Relaxed structures: BaFe2C2

In BaFe2C2, one Fe atom in 10 was replaced by Al or Mn. All runs used one cell of 25 atoms, in which the atoms and the lattice relaxed.

BaFe2C2 (I4/mmm), relaxed in SOGGA11 (VASP):
{"group": "I4/mmm", "cell": {"a": 3.552, "c": 11.259}, "sites": [["Ba", "2a", 0, 0, 0], ["C", "4e", 0, 0, 0.3163], ["Fe", "4d", 0, 0.5, 0.25]]}

BaFe2C2 (I4/mmm), relaxed in r2SCAN+rVV10 (our DFT code):
{"group": "I4/mmm", "cell": {"a": 3.495, "c": 11.165}, "sites": [["Ba", "2a", 0, 0, 0], ["C", "4e", 0, 0, 0.3166], ["Fe", "4d", 0, 0.5, 0.25]]}

BaFe2C2 (I4/mmm), relaxed in HSE06 (our DFT code):
{"group": "I4/mmm", "cell": {"a": 3.529, "c": 10.956}, "sites": [["Ba", "2a", 0, 0, 0], ["C", "4e", 0, 0, 0.3091], ["Fe", "4d", 0, 0.5, 0.25]]}

Al substituting for Fe in BaFe2C2 (I4/mmm), 1 in 10, relaxed in r2SCAN (our DFT code):
{"group": "I-4", "cell": {"a": 7.751, "c": 11.521}, "sites": [["Al", "2b", 0, 0, 0.5], ["Ba", "2c", 0, 0.5, 0.25], ["Ba", "8g", 0.1034, 0.7967, 0.7546], ["C", "4f", 0, 0.5, 0.5696], ["C", "8g", 0.1018, 0.8002, 0.0669], ["C", "8g", 0.1038, 0.7898, 0.4193], ["Fe", "2a", 0, 0, 0], ["Fe", "8g", 0.0989, 0.2969, 0.5002], ["Fe", "8g", 0.1002, 0.3015, 0.0026]]}

Al substituting for Fe in BaFe2C2 (I4/mmm), 1 in 10, relaxed in PBEsol (our DFT code):
{"group": "I-4", "cell": {"a": 7.71, "c": 11.352}, "sites": [["Al", "2b", 0, 0, 0.5], ["Ba", "2c", 0, 0.5, 0.25], ["Ba", "8g", 0.1027, 0.7967, 0.7543], ["C", "4f", 0, 0.5, 0.5711], ["C", "8g", 0.102, 0.8003, 0.0681], ["C", "8g", 0.1041, 0.7889, 0.4181], ["Fe", "2a", 0, 0, 0], ["Fe", "8g", 0.0989, 0.2966, 0.5003], ["Fe", "8g", 0.0998, 0.3015, 0.0025]]}

Al substituting for Fe in BaFe2C2 (I4/mmm), 1 in 10, relaxed in SOGGA11 (VASP):
{"group": "I-4", "cell": {"a": 7.868, "c": 11.5}, "sites": [["Al", "2b", 0, 0, 0.5], ["Ba", "2c", 0, 0.5, 0.25], ["Ba", "8g", 0.1043, 0.7966, 0.7554], ["C", "4f", 0, 0.5, 0.5702], ["C", "8g", 0.1009, 0.8, 0.0672], ["C", "8g", 0.1034, 0.7914, 0.4207], ["Fe", "2a", 0, 0, 0], ["Fe", "8g", 0.0989, 0.2981, 0.5002], ["Fe", "8g", 0.1007, 0.3012, 0.0023]]}

Al substituting for Fe in BaFe2C2 (I4/mmm), 1 in 10, relaxed in r2SCAN+rVV10 (our DFT code):
{"group": "I-4", "cell": {"a": 7.728, "c": 11.459}, "sites": [["Al", "2b", 0, 0, 0.5], ["Ba", "2c", 0, 0.5, 0.25], ["Ba", "8g", 0.1031, 0.7968, 0.7544], ["C", "4f", 0, 0.5, 0.5703], ["C", "8g", 0.1019, 0.8003, 0.0677], ["C", "8g", 0.1037, 0.7897, 0.4185], ["Fe", "2a", 0, 0, 0], ["Fe", "8g", 0.0989, 0.2968, 0.5002], ["Fe", "8g", 0.1001, 0.3015, 0.0026]]}

Al substituting for Fe in BaFe2C2 (I4/mmm), 1 in 10, relaxed in HSE06 (our DFT code):
{"group": "I-4", "cell": {"a": 7.761, "c": 11.337}, "sites": [["Al", "2b", 0, 0, 0.5], ["Ba", "2c", 0, 0.5, 0.25], ["Ba", "8g", 0.1047, 0.7966, 0.7566], ["C", "4f", 0, 0.5, 0.5668], ["C", "8g", 0.1016, 0.7991, 0.0603], ["C", "8g", 0.1041, 0.7885, 0.4201], ["Fe", "2a", 0, 0, 0], ["Fe", "8g", 0.0988, 0.2973, 0.5002], ["Fe", "8g", 0.0997, 0.3026, 0.0024]]}

Mn substituting for Fe in BaFe2C2 (I4/mmm), 1 in 10, relaxed in r2SCAN (our DFT code):
{"group": "I-4", "cell": {"a": 7.86, "c": 11.225}, "sites": [["Ba", "2c", 0, 0.5, 0.25], ["Ba", "8g", 0.1008, 0.7987, 0.7506], ["C", "4f", 0, 0.5, 0.5644], ["C", "8g", 0.0997, 0.8003, 0.0654], ["C", "8g", 0.0998, 0.8011, 0.4349], ["Fe", "2a", 0, 0, 0], ["Fe", "8g", 0.1005, 0.3019, 0.4997], ["Fe", "8g", 0.1006, 0.2996, 0.0008], ["Mn", "2b", 0, 0, 0.5]]}

Mn substituting for Fe in BaFe2C2 (I4/mmm), 1 in 10, relaxed in PBEsol (our DFT code):
{"group": "I-4", "cell": {"a": 7.821, "c": 11.059}, "sites": [["Ba", "2d", 0, 0.5, 0.75], ["Ba", "8g", 0.1007, 0.2013, 0.2505], ["C", "4f", 0, 0.5, 0.0656], ["C", "8g", 0.0997, 0.1997, 0.5666], ["C", "8g", 0.0999, 0.1991, 0.9339], ["Fe", "2b", 0, 0, 0.5], ["Fe", "8g", 0.1005, 0.6982, 0.9997], ["Fe", "8g", 0.1005, 0.7004, 0.5007], ["Mn", "2a", 0, 0, 0]]}

Mn substituting for Fe in BaFe2C2 (I4/mmm), 1 in 10, relaxed in SOGGA11 (VASP):
{"group": "I-4", "cell": {"a": 7.968, "c": 11.254}, "sites": [["Ba", "2d", 0, 0.5, 0.75], ["Ba", "8g", 0.1007, 0.2011, 0.2505], ["C", "4f", 0, 0.5, 0.0649], ["C", "8g", 0.0997, 0.1998, 0.5658], ["C", "8g", 0.0998, 0.199, 0.9345], ["Fe", "2b", 0, 0, 0.5], ["Fe", "8g", 0.1004, 0.6981, 0.9997], ["Fe", "8g", 0.1005, 0.7004, 0.5007], ["Mn", "2a", 0, 0, 0]]}

Mn substituting for Fe in BaFe2C2 (I4/mmm), 1 in 10, relaxed in r2SCAN+rVV10 (our DFT code):
{"group": "I-4", "cell": {"a": 7.841, "c": 11.152}, "sites": [["Ba", "2c", 0, 0.5, 0.25], ["Ba", "8g", 0.1008, 0.7986, 0.7506], ["C", "4f", 0, 0.5, 0.5651], ["C", "8g", 0.0997, 0.8003, 0.0661], ["C", "8g", 0.0998, 0.8011, 0.4342], ["Fe", "2a", 0, 0, 0], ["Fe", "8g", 0.1005, 0.3019, 0.4997], ["Fe", "8g", 0.1006, 0.2996, 0.0007], ["Mn", "2b", 0, 0, 0.5]]}

Mn substituting for Fe in BaFe2C2 (I4/mmm), 1 in 10, relaxed in HSE06 (our DFT code):
{"group": "I-4", "cell": {"a": 7.918, "c": 10.95}, "sites": [["Ba", "2c", 0, 0.5, 0.25], ["Ba", "8g", 0.0999, 0.202, 0.7485], ["C", "4f", 0, 0.5, 0.5562], ["C", "8g", 0.0991, 0.1976, 0.0594], ["C", "8g", 0.1002, 0.2002, 0.4426], ["Fe", "2b", 0, 0, 0.5], ["Fe", "8g", 0.1001, 0.698, 0.0004], ["Fe", "8g", 0.1007, 0.7005, 0.4979], ["Mn", "2a", 0, 0, 0]]}
